Relaxed structures from a DFT study of H at the coincidence interface of Ir(111) with β-Si3N4(0001)

They can include metastable forms and reference structures, such as a clean host or a free molecule. Learned potentials proposed many of the starting structures, and made any amorphous part.

A periodic cell (HIr125N96Si72), relaxed in r2SCAN with the first 67 atoms held:
294
Lattice="13.5935 0 0 -6.7967 11.7723 0 -0.6622 -0.2067 22.9038" pbc="T T T"
Ir -0.175 1.789 1.442
Ir 5.171 1.795 1.435
Ir 10.735 1.868 1.389
Ir 0.954 4.197 1.37
Ir -2.969 6.338 1.383
Ir -3.002 11.196 1.44
Ir -0.253 11.193 1.434
Ir 9.219 4.051 1.47
Ir 7.773 6.46 1.53
Ir -0.32 6.565 1.455
Ir 2.485 6.605 1.521
Ir 5.256 11.116 1.526
Ir -1.621 4.132 1.635
Ir 3.691 4.161 1.587
Ir 6.486 4.155 1.584
Ir -4.312 8.729 1.578
Ir 1.13 8.877 1.57
Ir 3.842 8.855 1.643
Ir -5.702 11.151 1.582
Ir 2.544 11.29 1.57
Ir 2.469 1.737 1.694
Ir 7.839 1.787 1.68
Ir 5.148 6.513 1.658
Ir 6.515 8.815 1.656
Ir -1.596 8.893 1.679
Si 2.797 -0.15 20.997
N 4.523 0.003 20.964
N 11.264 1.145 21
N 2.027 1.412 20.97
N 6.979 1.462 20.963
Si 5.244 1.575 20.997
N 0.154 5.288 21.009
N 8.917 5.367 21.014
N -2.249 8.92 20.965
N 1.953 9.21 21.017
N 6.962 9.413 21.047
Si -1.275 10.36 20.984
Si -1.239 2.528 21.108
Si 9.57 3.732 21.108
N 4.636 4.958 21.062
Si -1.589 5.54 21.111
Si 5.614 6.447 21.135
Si 2.742 7.613 21.112
Si 5.185 9.518 21.121
N -2.284 3.933 21.216
N 4.514 7.858 21.194
N 8.872 -0.081 22.366
Si 10.645 0.282 22.378
Si 7.887 1.444 22.43
Si 1.595 2.211 22.436
N 4.719 2.359 22.413
N 2.426 3.825 22.381
Si 4.23 4.003 22.446
Si 1.222 5.179 22.379
Si 8.481 6.345 22.387
N 6.786 6.453 22.375
N 2.162 6.594 22.355
N -4.546 8.063 22.375
Si -2.733 8.147 22.429
Si -5.604 9.538 22.435
Si 1.342 10.043 22.408
N -0.333 10.408 22.403
N 4.593 10.528 22.363
N -4.419 10.777 22.409
N -0.151 2.511 22.5
N 9.013 2.805 22.5
N -2.12 6.487 22.5
Ir 11.98 1.027 3.637
Ir 1.072 5.693 3.634
Ir 9.274 5.687 3.647
Ir 3.863 0.971 3.74
Ir 6.497 0.972 3.743
Ir 5.147 3.345 3.747
Ir -4.331 10.393 3.742
Ir 1.108 10.445 3.739
Ir -1.624 10.466 3.74
Ir 1.072 0.989 3.795
Ir 9.278 1.034 3.807
Ir -0.261 3.344 3.787
Ir 2.428 3.342 3.828
Ir 7.902 3.368 3.787
Ir 10.62 3.365 3.809
Ir -1.616 5.697 3.785
Ir 3.776 5.711 3.782
Ir 6.528 5.686 3.789
Ir -2.972 8.032 3.805
Ir -0.251 8.046 3.771
Ir 7.906 8.028 3.77
Ir 2.437 8.075 3.771
Ir 5.171 8.062 3.822
Ir 6.551 10.421 3.805
Ir 3.841 10.454 3.764
Ir 7.904 0.225 5.936
Ir -0.265 9.633 5.948
Ir -0.279 0.2 6.007
Ir 2.437 0.21 5.971
Ir 5.167 0.217 5.99
Ir 10.631 0.203 5.983
Ir -1.626 2.545 5.974
Ir 1.08 2.556 6.002
Ir 3.812 2.556 5.976
Ir 6.545 2.566 5.972
Ir 9.263 2.587 6.005
Ir -2.993 4.934 5.983
Ir -0.248 4.918 5.971
Ir 2.449 4.93 5.965
Ir 5.151 4.901 5.971
Ir 7.885 4.938 5.99
Ir -4.36 7.264 5.956
Ir -1.61 7.259 5.956
Ir 1.123 7.277 5.973
Ir 3.796 7.277 6.013
Ir 6.527 7.264 6.016
Ir -5.695 9.623 5.979
Ir -2.991 9.623 5.954
Ir 2.456 9.639 5.967
Ir 5.181 9.628 6.021
Ir -0.254 6.491 8.136
Ir -1.628 8.824 8.119
Ir 1.093 8.845 8.142
Ir -2.984 11.176 8.129
Ir 2.477 11.203 8.148
Ir -0.191 11.252 8.143
Ir -0.273 1.74 8.232
Ir 2.473 1.749 8.224
Ir 5.19 1.784 8.177
Ir 7.913 1.794 8.185
Ir 10.645 1.794 8.216
Ir -1.609 4.146 8.157
Ir 1.092 4.132 8.182
Ir 3.8 4.134 8.178
Ir 6.539 4.131 8.186
Ir 9.262 4.158 8.223
Ir -3.042 6.529 8.2
Ir 5.155 6.461 8.185
Ir -4.349 8.824 8.229
Ir 3.792 8.835 8.189
Ir 6.517 8.84 8.228
Ir -5.712 11.211 8.22
Ir 2.426 6.489 8.335
Ir 7.904 6.517 8.261
Ir 5.171 11.162 8.321
Ir -1.492 10.418 10.17
Ir 9.291 0.996 10.325
Ir 2.454 3.333 10.322
Ir -1.665 5.832 10.268
Ir -0.288 8.041 10.29
Ir 5.077 7.989 10.336
Ir -4.338 10.451 10.348
Ir 3.922 0.91 10.393
Ir 6.711 0.98 10.441
Ir -0.244 3.257 10.392
Ir 5.209 3.285 10.411
Ir 7.948 3.358 10.424
Ir 10.682 3.421 10.415
Ir 6.533 5.683 10.391
Ir 1.16 10.389 10.356
Ir 11.899 0.932 10.473
Ir 1.168 1.05 10.49
Ir 3.807 5.553 10.485
Ir 0.992 5.661 10.462
Ir 9.213 5.803 10.5
Ir 7.845 8.105 10.487
Ir 6.578 10.417 10.503
Ir -2.931 8.208 10.581
Ir 2.316 8.003 10.662
Ir 3.79 10.349 10.664
N 2.166 9.659 11.969
H 0.27 4.325 12.263
Si 5.174 1.833 12.41
Si 9.351 3.754 12.447
N 7.008 9.313 12.367
Si 5.244 9.521 12.444
Si -1.435 10.39 12.437
N 4.323 0.201 12.489
N 11.567 1.067 12.505
N 1.698 1.241 12.499
N 6.806 1.333 12.508
Si -1.194 2.543 12.483
N -2.41 3.846 12.511
N 9.015 5.422 12.537
Si -1.662 5.516 12.505
Si 5.789 6.305 12.472
Si 3.229 6.902 12.505
N 4.782 7.819 12.475
N -2.34 8.908 12.493
Si -4.205 11.553 12.451
N 0.141 5.301 12.592
N 4.253 5.404 12.657
Si 1.543 10.221 13.643
N 9.069 0.046 13.69
N -0.247 10.327 13.747
Si 10.852 0.205 13.785
Si 7.949 1.418 13.779
Si 1.46 2.285 13.826
N 2.2 3.914 13.786
N -4.571 7.868 13.837
Si -5.587 9.291 13.815
N -0.244 2.614 13.941
N 4.71 2.635 13.88
N 8.938 2.874 13.88
Si 3.92 4.185 13.89
Si 8.39 6.251 13.878
N -2.073 6.429 13.914
N 2.225 6.76 13.911
Si -2.824 8.032 13.854
N 4.751 10.352 13.884
N -4.572 10.691 13.91
Si 1.192 5.347 13.961
N 6.637 6.319 13.954
N 2.004 9.318 15.145
N 4.518 0.018 15.212
Si -1.229 10.335 15.238
N 11.319 1.051 15.273
N 2.002 1.446 15.281
N 6.99 1.445 15.268
Si 5.232 1.66 15.265
Si -1.264 2.509 15.328
Si 9.516 3.742 15.303
N -2.311 3.934 15.296
N 4.486 5.003 15.338
N 8.839 5.37 15.33
Si -1.587 5.554 15.344
Si 5.56 6.409 15.334
Si 2.735 7.702 15.278
N 4.51 7.85 15.254
N -2.268 8.894 15.289
N 6.997 9.287 15.275
Si 5.243 9.473 15.302
Si -4.054 11.599 15.288
N 0.185 5.402 15.365
Si 1.532 10.164 16.641
N 9.045 0.009 16.671
Si 10.81 0.193 16.703
Si 7.994 1.442 16.694
Si 1.516 2.321 16.717
N 4.749 2.512 16.718
N 9.026 2.888 16.746
N 2.24 3.95 16.735
Si 8.324 6.236 16.745
N 2.221 6.854 16.731
N -4.552 7.86 16.734
Si -2.788 8.049 16.724
Si -5.599 9.291 16.717
N -0.234 10.321 16.672
N 4.744 10.343 16.734
N -4.567 10.742 16.722
N -0.254 2.489 16.757
Si 4.008 4.127 16.758
Si 1.203 5.395 16.768
N -2.061 6.427 16.771
N 6.551 6.407 16.767
N 4.516 0.008 18.115
N 11.321 1.046 18.149
N 2.006 1.448 18.149
N 7.009 1.459 18.139
Si 5.237 1.631 18.144
N 2.014 9.298 18.11
Si -1.231 10.346 18.122
Si -4.05 11.596 18.148
Si -1.245 2.494 18.197
Si 9.54 3.747 18.19
N -2.287 3.932 18.216
N 4.528 4.981 18.193
N 0.203 5.4 18.189
N 8.802 5.36 18.177
Si -1.568 5.555 18.207
Si 5.56 6.431 18.21
Si 2.75 7.682 18.177
N 4.513 7.862 18.198
N -2.266 8.897 18.15
N 6.997 9.317 18.164
Si 5.228 9.484 18.187
N 9.051 0.002 19.613
Si 10.815 0.196 19.586
Si 8.011 1.448 19.572
Si 1.519 2.32 19.585
N -0.253 2.483 19.638
N 4.747 2.497 19.581
N 9.04 2.897 19.634
N 2.254 3.945 19.647
Si 4.037 4.119 19.627
Si 1.204 5.38 19.609
Si 8.32 6.231 19.607
N -2.051 6.417 19.644
N 6.561 6.432 19.636
N 2.251 6.809 19.608
N -4.56 7.86 19.637
Si -2.787 8.036 19.581
Si -5.607 9.313 19.607
Si 1.523 10.145 19.568
N -0.236 10.333 19.556
N 4.727 10.347 19.617
N -4.554 10.738 19.58

A periodic cell (HIr125N96Si72), relaxed in r2SCAN with the first 67 atoms held:
294
Lattice="13.5935 0 0 -6.7967 11.7723 0 -0.6622 -0.2067 22.9038" pbc="T T T"
Ir -0.175 1.789 1.442
Ir 5.171 1.795 1.435
Ir 10.735 1.868 1.389
Ir 0.954 4.197 1.37
Ir -2.969 6.338 1.383
Ir -3.002 11.196 1.44
Ir -0.253 11.193 1.434
Ir 9.219 4.051 1.47
Ir 7.773 6.46 1.53
Ir -0.32 6.565 1.455
Ir 2.485 6.605 1.521
Ir 5.256 11.116 1.526
Ir -1.621 4.132 1.635
Ir 3.691 4.161 1.587
Ir 6.486 4.155 1.584
Ir -4.312 8.729 1.578
Ir 1.13 8.877 1.57
Ir 3.842 8.855 1.643
Ir -5.702 11.151 1.582
Ir 2.544 11.29 1.57
Ir 2.469 1.737 1.694
Ir 7.839 1.787 1.68
Ir 5.148 6.513 1.658
Ir 6.515 8.815 1.656
Ir -1.596 8.893 1.679
Si 2.797 -0.15 20.997
N 4.523 0.003 20.964
N 11.264 1.145 21
N 2.027 1.412 20.97
N 6.979 1.462 20.963
Si 5.244 1.575 20.997
N 0.154 5.288 21.009
N 8.917 5.367 21.014
N -2.249 8.92 20.965
N 1.953 9.21 21.017
N 6.962 9.413 21.047
Si -1.275 10.36 20.984
Si -1.239 2.528 21.108
Si 9.57 3.732 21.108
N 4.636 4.958 21.062
Si -1.589 5.54 21.111
Si 5.614 6.447 21.135
Si 2.742 7.613 21.112
Si 5.185 9.518 21.121
N -2.284 3.933 21.216
N 4.514 7.858 21.194
N 8.872 -0.081 22.366
Si 10.645 0.282 22.378
Si 7.887 1.444 22.43
Si 1.595 2.211 22.436
N 4.719 2.359 22.413
N 2.426 3.825 22.381
Si 4.23 4.003 22.446
Si 1.222 5.179 22.379
Si 8.481 6.345 22.387
N 6.786 6.453 22.375
N 2.162 6.594 22.355
N -4.546 8.063 22.375
Si -2.733 8.147 22.429
Si -5.604 9.538 22.435
Si 1.342 10.043 22.408
N -0.333 10.408 22.403
N 4.593 10.528 22.363
N -4.419 10.777 22.409
N -0.151 2.511 22.5
N 9.013 2.805 22.5
N -2.12 6.487 22.5
Ir 11.982 1.027 3.637
Ir 1.074 5.693 3.634
Ir 9.275 5.686 3.649
Ir 3.863 0.971 3.741
Ir 6.497 0.973 3.744
Ir 5.148 3.345 3.75
Ir -4.331 10.393 3.743
Ir 1.109 10.445 3.74
Ir -1.624 10.468 3.74
Ir 1.073 0.991 3.8
Ir 9.28 1.035 3.807
Ir -0.259 3.344 3.788
Ir 2.429 3.341 3.831
Ir 7.903 3.367 3.789
Ir 10.621 3.364 3.81
Ir -1.614 5.696 3.785
Ir 3.777 5.71 3.785
Ir 6.528 5.685 3.79
Ir -2.971 8.032 3.808
Ir -0.249 8.047 3.771
Ir 7.906 8.028 3.769
Ir 2.439 8.075 3.771
Ir 5.171 8.062 3.826
Ir 6.552 10.421 3.804
Ir 3.842 10.455 3.763
Ir 7.905 0.222 5.934
Ir -0.264 9.631 5.949
Ir -0.278 0.205 6.014
Ir 2.438 0.211 5.975
Ir 5.167 0.216 5.99
Ir 10.633 0.204 5.983
Ir -1.624 2.546 5.976
Ir 1.082 2.557 6.008
Ir 3.812 2.557 5.981
Ir 6.547 2.567 5.978
Ir 9.264 2.587 6.006
Ir -2.988 4.936 5.983
Ir -0.244 4.917 5.97
Ir 2.45 4.93 5.969
Ir 5.153 4.902 5.977
Ir 7.886 4.939 5.995
Ir -4.361 7.266 5.955
Ir -1.607 7.26 5.956
Ir 1.125 7.276 5.974
Ir 3.8 7.28 6.01
Ir 6.528 7.265 6.02
Ir -5.695 9.625 5.98
Ir -2.99 9.624 5.954
Ir 2.457 9.637 5.967
Ir 5.183 9.631 6.024
Ir -0.248 6.49 8.139
Ir -1.627 8.824 8.121
Ir 1.094 8.839 8.141
Ir -2.983 11.176 8.131
Ir -0.19 11.247 8.141
Ir 2.478 11.202 8.147
Ir 2.472 1.752 8.232
Ir 5.193 1.78 8.176
Ir 7.911 1.79 8.181
Ir 10.649 1.794 8.218
Ir -1.604 4.148 8.158
Ir 1.095 4.146 8.2
Ir 3.801 4.135 8.186
Ir 6.54 4.13 8.189
Ir 9.266 4.161 8.217
Ir -3.043 6.536 8.197
Ir 5.153 6.46 8.19
Ir -4.35 8.827 8.228
Ir 3.792 8.836 8.193
Ir 6.516 8.842 8.229
Ir -5.713 11.215 8.223
Ir -0.272 1.757 8.255
Ir 2.42 6.485 8.342
Ir 7.904 6.513 8.263
Ir 5.173 11.167 8.324
Ir -1.668 5.829 10.249
Ir -1.488 10.413 10.172
Ir 9.294 0.994 10.323
Ir 2.455 3.334 10.336
Ir -0.285 8.033 10.292
Ir 5.075 7.994 10.336
Ir -4.339 10.45 10.347
Ir 3.922 0.903 10.39
Ir 6.715 0.967 10.442
Ir -0.232 3.264 10.415
Ir 5.187 3.264 10.436
Ir 7.997 3.334 10.435
Ir 10.694 3.426 10.408
Ir 6.534 5.707 10.423
Ir 1.162 10.386 10.355
Ir 11.903 0.936 10.485
Ir 1.166 1.049 10.498
Ir 3.795 5.562 10.478
Ir 9.229 5.812 10.504
Ir 7.848 8.106 10.482
Ir 6.58 10.418 10.505
Ir 0.971 5.625 10.574
Ir -2.93 8.204 10.581
Ir 2.311 7.999 10.661
Ir 3.79 10.353 10.665
H 6.557 4.118 11.381
N 2.167 9.659 11.967
Si 5.165 1.817 12.426
N 7.001 9.319 12.371
Si 5.239 9.537 12.448
Si -1.434 10.385 12.44
N 4.318 0.194 12.49
N 11.575 1.092 12.509
N 1.696 1.239 12.498
N 6.798 1.317 12.512
Si -1.179 2.579 12.497
Si 9.365 3.764 12.457
N -2.405 3.866 12.501
N 0.146 5.417 12.521
N 9 5.426 12.53
Si -1.578 5.52 12.5
Si 5.775 6.352 12.49
Si 3.216 6.904 12.51
N 4.763 7.84 12.478
N -2.337 8.9 12.489
Si -4.21 11.549 12.453
N 4.259 5.416 12.65
Si 1.545 10.222 13.644
N 9.07 0.05 13.685
N -0.246 10.324 13.747
Si 10.854 0.219 13.785
Si 7.947 1.419 13.777
Si 1.464 2.3 13.819
N 2.204 3.914 13.766
N -4.572 7.872 13.834
Si -5.59 9.292 13.817
N 4.71 2.637 13.884
N 8.938 2.876 13.88
Si 3.915 4.192 13.886
Si 1.153 5.337 13.872
Si 8.39 6.256 13.878
N -2.095 6.413 13.906
N 2.231 6.748 13.911
Si -2.821 8.018 13.85
N 4.751 10.366 13.888
N -4.573 10.69 13.911
N -0.239 2.62 13.951
N 6.636 6.336 13.958
N 2.005 9.318 15.142
N 4.518 0.018 15.212
Si -1.23 10.332 15.237
N 11.318 1.055 15.276
N 2.002 1.449 15.275
N 6.99 1.447 15.268
Si 5.231 1.661 15.268
Si -1.263 2.511 15.332
Si 9.515 3.742 15.305
N -2.316 3.93 15.297
N 4.489 5.005 15.336
N 0.181 5.39 15.327
N 8.831 5.368 15.329
Si -1.587 5.551 15.331
Si 5.557 6.414 15.339
Si 2.729 7.694 15.269
N 4.507 7.855 15.254
N -2.268 8.89 15.284
N 6.995 9.29 15.276
Si 5.239 9.477 15.303
Si -4.056 11.603 15.287
Si 1.532 10.162 16.638
N 9.044 0.009 16.67
Si 10.808 0.194 16.703
Si 7.993 1.442 16.694
Si 1.517 2.321 16.713
N 4.748 2.513 16.721
N 9.023 2.888 16.747
N 2.239 3.948 16.726
Si 1.196 5.391 16.735
Si 8.322 6.236 16.745
N 2.215 6.853 16.724
N -4.553 7.86 16.733
Si -2.786 8.045 16.72
Si -5.6 9.292 16.717
N -0.235 10.319 16.671
N 4.743 10.344 16.736
N -4.568 10.743 16.721
N -0.254 2.487 16.76
Si 4.005 4.128 16.754
N -2.061 6.424 16.765
N 6.55 6.409 16.77
N 4.516 0.008 18.116
N 2.006 1.449 18.147
N 7.009 1.458 18.139
Si 5.236 1.631 18.145
N -2.266 8.895 18.148
N 2.013 9.296 18.108
Si -1.232 10.344 18.12
Si -4.051 11.597 18.147
N 11.32 1.046 18.15
Si -1.245 2.494 18.197
Si 9.54 3.746 18.19
N -2.287 3.931 18.217
N 4.526 4.981 18.192
N 0.204 5.397 18.172
N 8.801 5.36 18.177
Si -1.565 5.554 18.2
Si 5.557 6.431 18.211
Si 2.745 7.678 18.171
N 4.51 7.861 18.198
N 6.996 9.317 18.165
Si 5.226 9.483 18.187
N 9.05 0.001 19.613
Si 10.814 0.196 19.586
Si 8.011 1.448 19.571
Si 1.519 2.32 19.583
N -0.253 2.482 19.639
N 4.746 2.497 19.583
N 9.039 2.897 19.635
N 2.253 3.945 19.645
Si 4.035 4.119 19.626
Si 1.201 5.38 19.599
Si 8.32 6.231 19.606
N -2.049 6.416 19.642
N 6.56 6.432 19.636
N 2.248 6.809 19.607
N -4.56 7.86 19.638
Si -2.786 8.034 19.579
Si -5.606 9.313 19.606
Si 1.522 10.143 19.566
N -0.237 10.332 19.556
N 4.726 10.347 19.618
N -4.555 10.738 19.58

A periodic cell (HIr125N96Si72), relaxed in r2SCAN with the first 67 atoms held:
294
Lattice="13.5935 0 0 -6.7967 11.7723 0 -0.6622 -0.2067 22.9038" pbc="T T T"
Ir -0.175 1.789 1.442
Ir 5.171 1.795 1.435
Ir 10.735 1.868 1.389
Ir 0.954 4.197 1.37
Ir -2.969 6.338 1.383
Ir -3.002 11.196 1.44
Ir -0.253 11.193 1.434
Ir 9.219 4.051 1.47
Ir 7.773 6.46 1.53
Ir -0.32 6.565 1.455
Ir 2.485 6.605 1.521
Ir 5.256 11.116 1.526
Ir -1.621 4.132 1.635
Ir 3.691 4.161 1.587
Ir 6.486 4.155 1.584
Ir -4.312 8.729 1.578
Ir 1.13 8.877 1.57
Ir 3.842 8.855 1.643
Ir -5.702 11.151 1.582
Ir 2.544 11.29 1.57
Ir 2.469 1.737 1.694
Ir 7.839 1.787 1.68
Ir 5.148 6.513 1.658
Ir 6.515 8.815 1.656
Ir -1.596 8.893 1.679
Si 2.797 -0.15 20.997
N 4.523 0.003 20.964
N 11.264 1.145 21
N 2.027 1.412 20.97
N 6.979 1.462 20.963
Si 5.244 1.575 20.997
N 0.154 5.288 21.009
N 8.917 5.367 21.014
N -2.249 8.92 20.965
N 1.953 9.21 21.017
N 6.962 9.413 21.047
Si -1.275 10.36 20.984
Si -1.239 2.528 21.108
Si 9.57 3.732 21.108
N 4.636 4.958 21.062
Si -1.589 5.54 21.111
Si 5.614 6.447 21.135
Si 2.742 7.613 21.112
Si 5.185 9.518 21.121
N -2.284 3.933 21.216
N 4.514 7.858 21.194
N 8.872 -0.081 22.366
Si 10.645 0.282 22.378
Si 7.887 1.444 22.43
Si 1.595 2.211 22.436
N 4.719 2.359 22.413
N 2.426 3.825 22.381
Si 4.23 4.003 22.446
Si 1.222 5.179 22.379
Si 8.481 6.345 22.387
N 6.786 6.453 22.375
N 2.162 6.594 22.355
N -4.546 8.063 22.375
Si -2.733 8.147 22.429
Si -5.604 9.538 22.435
Si 1.342 10.043 22.408
N -0.333 10.408 22.403
N 4.593 10.528 22.363
N -4.419 10.777 22.409
N -0.151 2.511 22.5
N 9.013 2.805 22.5
N -2.12 6.487 22.5
Ir 11.982 1.028 3.637
Ir 1.073 5.694 3.633
Ir 9.275 5.687 3.649
Ir 3.864 0.973 3.74
Ir 6.498 0.972 3.742
Ir -4.331 10.394 3.744
Ir 1.109 10.445 3.738
Ir -1.624 10.469 3.74
Ir 1.073 0.992 3.801
Ir 9.279 1.036 3.807
Ir -0.259 3.345 3.789
Ir 2.43 3.342 3.831
Ir 5.148 3.346 3.752
Ir 7.903 3.368 3.788
Ir 10.622 3.365 3.81
Ir -1.614 5.698 3.785
Ir 3.777 5.71 3.785
Ir 6.528 5.687 3.79
Ir -2.97 8.033 3.809
Ir -0.249 8.046 3.772
Ir 7.906 8.029 3.77
Ir 2.438 8.076 3.771
Ir 5.17 8.063 3.827
Ir 6.552 10.422 3.804
Ir 3.842 10.456 3.764
Ir 7.905 0.226 5.934
Ir -0.263 9.631 5.949
Ir -0.278 0.207 6.015
Ir 2.438 0.215 5.975
Ir 5.166 0.213 5.982
Ir 10.633 0.206 5.984
Ir -1.624 2.548 5.977
Ir 1.083 2.558 6.01
Ir 3.813 2.56 5.987
Ir 6.546 2.568 5.978
Ir 9.264 2.588 6.006
Ir -2.99 4.938 5.984
Ir -0.244 4.918 5.972
Ir 2.448 4.932 5.967
Ir 5.15 4.904 5.977
Ir 7.885 4.94 5.994
Ir -4.362 7.267 5.956
Ir -1.607 7.26 5.958
Ir 1.126 7.277 5.977
Ir 3.8 7.28 6.01
Ir 6.527 7.267 6.019
Ir -5.695 9.627 5.98
Ir -2.991 9.624 5.955
Ir 2.457 9.639 5.967
Ir 5.183 9.633 6.024
Ir -0.247 6.492 8.14
Ir -1.626 8.826 8.122
Ir 1.094 8.841 8.142
Ir -2.981 11.179 8.128
Ir -0.189 11.25 8.14
Ir 2.479 11.205 8.148
Ir 2.479 1.756 8.237
Ir 5.197 1.776 8.173
Ir 7.912 1.794 8.185
Ir 10.65 1.796 8.219
Ir 1.098 4.147 8.198
Ir 3.812 4.128 8.202
Ir 6.543 4.136 8.188
Ir -1.603 4.151 8.158
Ir 9.267 4.161 8.221
Ir -3.045 6.536 8.197
Ir 5.152 6.464 8.189
Ir -4.349 8.831 8.229
Ir 3.792 8.838 8.191
Ir 6.517 8.846 8.229
Ir -5.71 11.22 8.223
Ir -0.269 1.76 8.257
Ir 2.422 6.485 8.342
Ir 7.906 6.523 8.262
Ir 5.174 11.171 8.324
Ir -1.67 5.834 10.25
Ir -1.489 10.419 10.172
Ir 9.296 0.998 10.327
Ir 2.449 3.341 10.343
Ir -0.286 8.037 10.293
Ir 5.073 7.999 10.335
Ir -4.334 10.458 10.345
Ir 3.922 0.917 10.403
Ir 6.717 0.973 10.437
Ir -0.228 3.266 10.419
Ir 7.983 3.358 10.411
Ir 10.69 3.428 10.413
Ir 6.537 5.713 10.389
Ir 1.161 10.391 10.355
Ir 11.902 0.94 10.485
Ir 1.171 1.054 10.501
Ir 5.23 3.31 10.465
Ir 3.802 5.565 10.485
Ir 9.221 5.811 10.508
Ir 7.848 8.115 10.487
Ir 6.58 10.423 10.503
Ir 0.968 5.63 10.569
Ir -2.931 8.207 10.577
Ir 2.31 8.003 10.661
Ir 3.79 10.358 10.665
H 5.927 3.694 11.839
N 2.167 9.661 11.966
Si 5.159 1.791 12.429
N 7.008 9.313 12.367
Si 5.244 9.536 12.445
Si -1.432 10.372 12.439
N 4.319 0.176 12.499
N 11.575 1.093 12.51
N 1.697 1.232 12.503
N 6.797 1.31 12.509
Si -1.177 2.578 12.498
Si 9.372 3.756 12.452
N -2.402 3.866 12.504
N 0.148 5.418 12.519
N 8.984 5.413 12.525
Si -1.575 5.519 12.499
Si 5.78 6.342 12.476
Si 3.218 6.912 12.513
N 4.77 7.84 12.474
N -2.337 8.89 12.488
Si -4.212 11.541 12.456
N 4.253 5.424 12.655
Si 1.545 10.219 13.644
N 9.071 0.047 13.685
N -0.246 10.317 13.747
Si 10.855 0.216 13.784
Si 7.946 1.413 13.775
Si 1.463 2.296 13.821
N 2.202 3.912 13.765
N -4.573 7.862 13.833
Si -5.589 9.284 13.818
N 4.698 2.624 13.88
N 8.938 2.87 13.876
Si 3.911 4.189 13.884
Si 1.152 5.337 13.872
Si 8.384 6.248 13.877
N -2.099 6.406 13.906
N 2.228 6.749 13.911
Si -2.823 8.011 13.85
N 4.755 10.363 13.885
N -4.574 10.682 13.914
N -0.238 2.617 13.952
N 6.632 6.33 13.953
N 2.006 9.316 15.143
N 4.517 0.012 15.214
Si -1.231 10.327 15.237
N 11.317 1.052 15.276
N 2.002 1.444 15.277
N 6.987 1.444 15.266
Si 5.227 1.656 15.268
Si -1.264 2.507 15.332
Si 9.514 3.737 15.303
N -2.317 3.926 15.297
N 4.489 4.998 15.333
N 0.18 5.388 15.326
N 8.828 5.362 15.327
Si -1.589 5.546 15.331
Si 5.555 6.41 15.334
Si 2.728 7.692 15.27
N 4.506 7.851 15.252
N -2.269 8.885 15.283
N 6.994 9.284 15.275
Si 5.239 9.473 15.301
Si -4.057 11.598 15.289
Si 1.531 10.16 16.638
N 9.043 0.007 16.67
Si 10.808 0.191 16.703
Si 7.992 1.44 16.693
Si 1.516 2.318 16.713
N 4.747 2.51 16.72
N 9.022 2.885 16.746
N 2.238 3.946 16.725
Si 1.195 5.389 16.734
Si 8.321 6.232 16.743
N 2.215 6.85 16.724
N -4.554 7.856 16.732
Si -2.787 8.042 16.72
Si -5.601 9.288 16.717
N -0.236 10.316 16.671
N 4.743 10.342 16.735
N -4.57 10.739 16.722
N -0.254 2.485 16.761
Si 4.004 4.125 16.753
N -2.062 6.42 16.764
N 6.548 6.405 16.767
N 4.515 0.006 18.116
N 11.319 1.044 18.15
N 2.006 1.447 18.148
N 7.008 1.456 18.139
Si 5.235 1.629 18.145
N -2.267 8.893 18.147
N 2.012 9.295 18.108
Si -1.233 10.342 18.12
Si -4.052 11.595 18.148
Si -1.246 2.492 18.197
Si 9.539 3.744 18.189
N -2.288 3.929 18.217
N 4.526 4.979 18.191
N 0.203 5.396 18.172
N 8.799 5.358 18.176
Si -1.566 5.552 18.2
Si 5.557 6.429 18.209
Si 2.744 7.676 18.171
N 4.509 7.859 18.197
N 6.995 9.315 18.165
Si 5.225 9.481 18.186
N 9.05 0 19.613
Si 10.814 0.195 19.586
Si 8.011 1.447 19.571
Si 1.519 2.319 19.583
N -0.253 2.482 19.639
N 4.746 2.496 19.582
N 9.039 2.896 19.635
N 2.253 3.944 19.645
Si 4.035 4.119 19.625
Si 1.201 5.379 19.599
Si 8.319 6.23 19.605
N -2.049 6.415 19.641
N 6.56 6.431 19.635
N 2.248 6.809 19.607
N -4.56 7.859 19.637
Si -2.786 8.034 19.579
Si -5.607 9.312 19.607
Si 1.522 10.143 19.566
N -0.237 10.331 19.555
N 4.726 10.345 19.617
N -4.555 10.737 19.581
